Relaxed structures: amorphous Fe55B31Al7Zr7

A learned potential made each cell by melting and quenching, and DFT then relaxed it at 0 K.

A cell of the glass, with its volume free (7 Al, 31 B, 55 Fe and 7 Zr atoms), relaxed in r2SCAN:
100
Lattice="10.2105 0 0 0 10.2105 0 0 0 10.2105" pbc="T T T"
B 7.462 5.498 0.008
Fe 1.968 4.222 0.053
Zr 6.172 3.428 0.153
B 2.144 8.558 0.336
Fe 5.459 6.275 0.371
Fe 3.147 6.486 0.377
Fe 3.827 2.372 0.569
B 7.904 1.744 0.72
Zr 9.362 3.868 0.833
Zr 0.652 6.605 0.757
Fe 7.861 7.362 0.826
B 3.991 4.614 0.896
Fe 5.976 8.859 1.038
Fe 1.47 1.828 1.074
Fe 8.316 9.814 1.058
Al 3.744 10.141 1.213
B 4.405 7.807 1.468
Fe 0.791 9.709 1.596
Fe 6.357 0.792 1.968
B 9.316 8.28 2.015
Fe 6.861 5.016 2.058
B 4.896 4.002 2.197
Fe 9.263 1.596 2.345
Fe 2.6 8.1 2.342
Zr 2.358 3.941 2.698
B 0.39 5.433 2.785
Fe 4.097 6.068 2.775
Fe 8.806 6.303 2.78
Al 6.34 7.116 2.832
Al 4.332 1.86 2.914
Fe 7.12 2.846 2.872
B 1.983 6.282 3.174
Fe 4.763 8.871 3.359
Fe 7.231 9.264 3.371
Fe 1.28 1.368 3.484
Fe 0.442 7.64 3.452
B 1.484 9.409 3.538
Fe 9.502 9.823 3.565
Fe 9.338 3.867 3.744
B 7.742 1.06 3.871
Fe 5.105 3.985 4.225
Fe 7.344 5.162 4.35
Fe 3.111 0.063 4.465
B 3.002 5.581 4.64
Fe 5.709 0.905 4.705
B 0.993 3.298 4.663
Fe 0.83 5.439 4.711
Fe 2.599 7.749 4.777
Al 8.612 7.608 4.904
Fe 3.339 2.492 5.068
B 6.085 8.934 5.139
Al 9.7 1.594 5.206
Fe 7.45 2.696 5.335
Zr 5.152 6.631 5.492
B 0.649 7.36 5.505
B 4.275 8.944 5.461
Fe 0.692 9.547 5.46
B 2.219 4.228 5.633
Fe 7.784 10.119 5.768
B 2.01 1.013 5.858
B 5.384 2.68 5.914
B 6.23 4.331 6.015
B 1.567 2.641 6.15
Fe 9.984 3.799 6.458
Fe 8.183 5.468 6.545
B 0.002 6.027 6.476
Fe 4.19 4.344 6.624
Fe 2.216 6.185 6.705
B 6.294 1.227 6.771
B 3.623 7.99 6.837
Fe 7.202 7.753 6.86
B 9.579 0.04 6.97
Fe 2.431 9.539 7.049
Fe 5.414 9.315 7.129
Fe 9.96 7.974 7.173
Fe 8.393 1.707 7.389
Zr 3.924 1.503 7.525
Fe 0.867 1.439 7.632
Fe 6.406 3.066 7.737
Fe 1.991 3.754 7.806
Al 6.188 5.518 8.112
B 0.524 9.629 8.151
Fe 4.137 6.662 8.253
Fe 8.303 9.336 8.293
Fe 0.283 5.259 8.388
B 9.656 2.913 8.577
Fe 8.254 4.357 8.611
Fe 1.807 7.799 8.622
B 2.283 5.701 8.829
Al 8.63 6.779 8.801
Fe 4.036 4.315 9.017
Fe 6.419 7.992 9.117
Fe 4.04 8.827 9.221
Zr 6.353 0.595 9.33
B 2.495 2.379 9.306
B 8.08 2.436 9.322
Fe 1.96 0.183 9.504
B 0.844 2.704 9.462
Fe 9.641 0.978 9.706
Fe 10 8.728 9.893

A cell of the glass, with its volume free (7 Al, 31 B, 55 Fe and 7 Zr atoms), relaxed in r2SCAN:
100
Lattice="10.2104 0 0 0 10.2104 0 0 0 10.2104" pbc="T T T"
Fe 9.986 0.559 0.184
B 1.696 1.069 0.23
Zr 9.007 8.19 0.32
B 6.625 2.688 0.545
Fe 8.78 3.046 0.54
B 6.476 9.062 0.483
Fe 7.724 0.749 0.72
Al 5.31 0.79 1.019
B 3.488 6.13 0.985
B 2.179 2.675 1.133
Fe 4.762 3.338 1.126
Fe 0.587 4.245 1.247
Fe 1.416 6.782 1.255
Fe 4.463 8.055 1.342
Fe 6.71 7.063 1.44
Fe 2.976 10.088 1.417
Fe 7.015 4.465 1.591
Fe 8.946 5.82 1.842
B 0.744 9.032 1.794
B 9.201 1.572 1.92
Fe 1.044 1.088 2.318
Fe 2.809 4.536 2.43
Fe 5.039 5.543 2.376
Fe 6.825 9.416 2.499
Fe 9.168 9.814 2.519
Fe 3.462 2.038 2.695
B 1.452 3.09 2.716
B 3.287 6.659 2.659
B 8.163 7.75 2.715
Fe 7.153 1.775 2.951
Fe 2.411 8.477 2.989
Fe 10.152 7.588 3.135
Al 9.066 3.502 3.175
B 4.576 3.672 3.182
Fe 4.659 10.123 3.301
B 2.586 0.3 3.638
B 9.581 1.341 3.593
B 1.755 6.656 3.61
Fe 0.737 4.959 3.67
Zr 5.389 7.603 4.039
Fe 6.278 4.243 4.207
B 8.31 0.348 4.311
Zr 8.349 5.986 4.55
Fe 8 8.621 4.527
Fe 4.928 2.203 4.63
B 3.174 9.213 4.644
Al 3.847 5.112 4.72
Zr 0.487 9.623 4.793
Zr 1.779 2.345 4.981
Fe 6.302 0.242 5.059
B 3.689 0.581 5.09
B 6.901 2.429 5.084
B 0.684 6.813 5.129
B 9.937 3.999 5.311
Fe 8.957 1.983 5.4
Fe 2.747 7.402 5.366
Fe 1.667 4.984 5.95
Fe 4.595 9.002 6.129
Fe 5.931 5.965 6.263
Fe 9.311 7.754 6.273
Al 7.918 3.961 6.503
Fe 8.358 10.122 6.543
Al 5.181 3.685 6.591
Fe 6.761 8.22 6.679
B 0.03 1.031 6.758
Fe 9.83 5.465 6.903
Al 2.397 9.589 6.892
Fe 4.238 1.27 6.957
Fe 6.802 1.874 7.142
Fe 0.366 3.089 7.076
B 5.97 10.19 7.199
Fe 3.593 5.619 7.309
Fe 1.355 7.347 7.298
B 3.437 7.671 7.324
B 5.079 7.267 7.656
Al 2.817 3.229 7.772
Fe 7.801 6.198 7.922
B 8.345 8.339 8.056
Fe 10.139 9.476 8.059
Fe 1.544 1.076 8.23
B 9.684 7.194 8.288
Fe 8.977 1.76 8.353
B 5.564 1.02 8.601
B 9.553 3.851 8.615
Fe 1.333 5.106 8.551
Fe 7.346 10.002 8.843
Fe 5.207 2.994 8.979
Fe 7.47 4.008 8.983
Zr 4.4 9.236 9.012
Fe 6.586 7.748 9.18
B 7.044 1.891 9.267
Fe 2.87 6.965 9.306
B 0.784 7.103 9.397
Fe 0.938 2.843 9.611
Zr 5.304 5.608 9.576
Fe 9.579 5.498 9.719
Fe 3.458 1.695 9.791
Fe 1.611 9.089 9.912
Fe 2.949 4.357 10.123
B 7.652 5.904 10.195

A cell of the glass, with its volume free (7 Al, 31 B, 55 Fe and 7 Zr atoms), relaxed in r2SCAN:
100
Lattice="10.1966 0 0 0 10.1966 0 0 0 10.1966" pbc="T T T"
Zr 2.017 1.956 0.036
B 2.163 4.516 0.265
B 1.226 5.901 0.273
Al 2.501 9.036 0.291
B 8.475 2.735 0.538
Fe 5.17 2.198 0.561
Fe 5.112 8.502 0.747
B 6.791 3.261 0.785
Fe 10.044 4.255 0.898
B 5.853 6.332 0.873
B 5.86 0.266 0.965
Al 7.682 8.809 1.049
Fe 7.963 6.281 1.301
Zr 3.454 6.408 1.627
Fe 7.624 1.159 1.66
Al 3.598 3.554 1.733
Fe 3.823 0.566 1.766
Zr 0.308 7.635 1.838
Fe 9.915 2.042 1.916
Fe 1.326 0.279 2.052
Fe 8.035 3.694 2.34
Fe 5.765 4.656 2.264
Fe 1.371 4.911 2.509
B 9.306 5.42 2.613
Fe 6.109 7.113 2.741
Fe 2.858 8.832 2.804
Fe 9.232 9.98 2.783
Fe 6.294 9.472 2.934
Fe 1.948 2.451 3.111
Zr 5.644 1.956 3.278
B 8.481 1.887 3.543
Fe 8.312 7.85 3.514
B 4.463 9.862 3.545
B 4.736 5.927 3.781
Al 9.944 3.651 3.928
Fe 3.295 4.491 3.916
B 1.219 9.548 3.858
Fe 7.639 5.46 4.031
Fe 2.973 0.712 4.271
Fe 0.181 1.127 4.293
Al 2.119 6.93 4.266
Fe 4.459 7.915 4.307
Fe 9.978 6.182 4.372
B 6.495 8.173 4.713
Fe 7.324 3.247 4.776
B 5.955 6.513 5.03
Fe 5.31 4.514 5.117
Fe 10.14 8.615 5.148
B 8.976 2.163 5.337
B 2.236 2.717 5.27
Zr 7.826 10.133 5.271
Fe 1.427 4.75 5.435
Fe 5.199 10.064 5.397
Fe 4.288 2.354 5.552
B 6.236 1.668 5.711
Fe 8.089 7.113 5.882
B 3.278 4.074 5.952
Al 1.518 0.464 6.07
Fe 9.093 4.635 6.097
Fe 2.982 8.684 6.08
Fe 0.437 2.671 6.359
B 3.611 0.61 6.501
Fe 3.48 6.224 6.464
B 6.037 3.216 6.562
Fe 0.606 6.774 6.622
Fe 5.678 7.885 6.695
Fe 9.691 0.445 7.048
Fe 7.855 2.311 6.988
Fe 6.669 5.356 6.953
B 0.715 8.836 7.324
B 4.503 9.637 7.399
Fe 2.721 2.391 7.461
Fe 5.399 1.39 7.571
Fe 4.437 4.193 7.574
B 2.211 7.694 7.706
Fe 8.782 8.529 7.739
B 8.367 4.097 7.939
B 8.057 0.528 8.061
B 0.901 1.581 8.134
B 5.024 6.19 8.115
Fe 8.793 6.175 8.12
Fe 2.301 9.92 8.178
Zr 0.765 4.449 8.384
Fe 4.059 8.098 8.594
Fe 6.475 3.318 8.686
Al 6.399 9.314 8.676
Fe 9.277 2.376 8.933
Fe 2.93 5.989 8.922
B 4.273 2.595 9.001
B 3.075 3.863 9.133
Fe 0.74 7.496 9.078
Fe 6.794 6.979 9.238
Fe 4.352 0.375 9.471
Fe 7.057 1.278 9.596
Fe 8.032 4.618 9.849
B 4.778 6.661 9.805
B 8.918 7.616 9.847
Zr 9.923 10.075 9.782
Fe 5.023 4.596 10.033
B 9.705 6.083 10.092

A cell of the glass, with its volume free (7 Al, 31 B, 55 Fe and 7 Zr atoms), relaxed in r2SCAN:
100
Lattice="10.2259 0 0 0 10.2259 0 0 0 10.2259" pbc="T T T"
B 2.302 6.079 0.018
Fe 3.149 2.279 0.21
Fe 1.517 8.022 0.322
Zr 8.873 8.38 0.265
Fe 7.384 4.098 0.646
Fe 5.535 5.671 0.574
Fe 9.005 0.945 0.689
B 4.154 9.139 0.762
Fe 5.035 0.791 0.924
B 7.135 10.209 0.912
Fe 3.436 4.587 1.035
Fe 9.751 3.351 1.125
B 7.314 6.587 1.276
Fe 6.078 8.448 1.301
B 0.313 9.641 1.466
Fe 5.268 3.257 1.609
B 1.805 3.507 1.563
Fe 9.191 5.632 1.636
Fe 2.438 9.921 1.604
Fe 1.265 5.522 1.704
Al 0.917 1.55 1.812
Al 7.317 2.04 2.137
Zr 3.513 7.158 2.29
B 5.994 6.642 2.472
B 5.031 5.122 2.578
Fe 0.593 7.8 2.584
Fe 3.162 2.103 2.709
Fe 8.585 9.792 2.723
B 5.163 1.586 2.868
Fe 7.165 4.914 2.937
Fe 4.409 9.826 2.901
B 9.032 3.96 3.101
Fe 8.051 7.358 3.087
Fe 0.89 3.773 3.428
Fe 3.258 4.456 3.511
B 2.444 9.049 3.467
Fe 0.677 10.033 3.543
Fe 9.294 1.795 3.556
B 1.658 5.903 3.731
Fe 6.135 8.324 3.842
B 7.745 3.134 4.035
Fe 5.524 3.43 4.005
Fe 9.81 5.925 4.005
B 9.54 8.451 4.168
B 4.332 1.104 4.264
Fe 5.218 6.151 4.414
B 3.074 6.174 4.63
B 7.931 9.025 4.619
Zr 6.692 0.911 4.651
Al 4.069 8.514 4.942
Fe 2.598 0.232 5.015
Fe 0.866 1.994 5.105
Al 3.285 2.636 5.297
Fe 9.286 3.922 5.258
Zr 1.347 7.789 5.438
B 7.001 3.272 5.559
Fe 7.516 5.547 5.666
Al 9.799 10.137 5.79
Fe 8.738 7.767 6.023
B 9.675 5.897 6.067
B 3.691 6.649 6.079
Zr 1.701 4.765 6.263
Fe 8.63 1.996 6.355
Zr 5.068 4.42 6.633
Fe 7.396 9.896 6.696
Al 4.518 0.427 6.807
Zr 5.987 7.499 6.872
B 7.619 3.703 7.057
Fe 1.765 0.241 7.286
Fe 3.394 8.507 7.309
B 0.284 6.479 7.428
Fe 0.455 2.307 7.489
Fe 6.454 1.865 7.582
Fe 9.518 4.489 7.611
B 3.923 6.39 7.697
Fe 3.234 2.506 7.884
Fe 0.009 8.552 7.956
Fe 8.567 6.625 8.088
B 7.965 8.544 8.095
Fe 2.006 6.817 8.334
Fe 8.954 0.367 8.38
Fe 7.058 4.882 8.592
B 5.221 5.833 8.683
B 1.939 8.825 8.678
Fe 8.57 2.813 8.92
Fe 3.357 4.833 8.933
B 4.835 1.494 9.026
B 1.731 1.703 9.002
Al 6.028 9.673 9.048
Fe 3.323 0.055 9.288
Fe 5.211 3.506 9.393
Fe 6.619 7.293 9.445
Fe 4.137 7.578 9.535
B 0.074 1.932 9.627
Fe 1.234 3.857 9.596
B 9.071 4.636 9.691
Fe 0.177 6.164 9.698
Fe 0.844 0.01 9.758
Fe 6.832 1.712 9.967
B 8.138 6.054 10.07
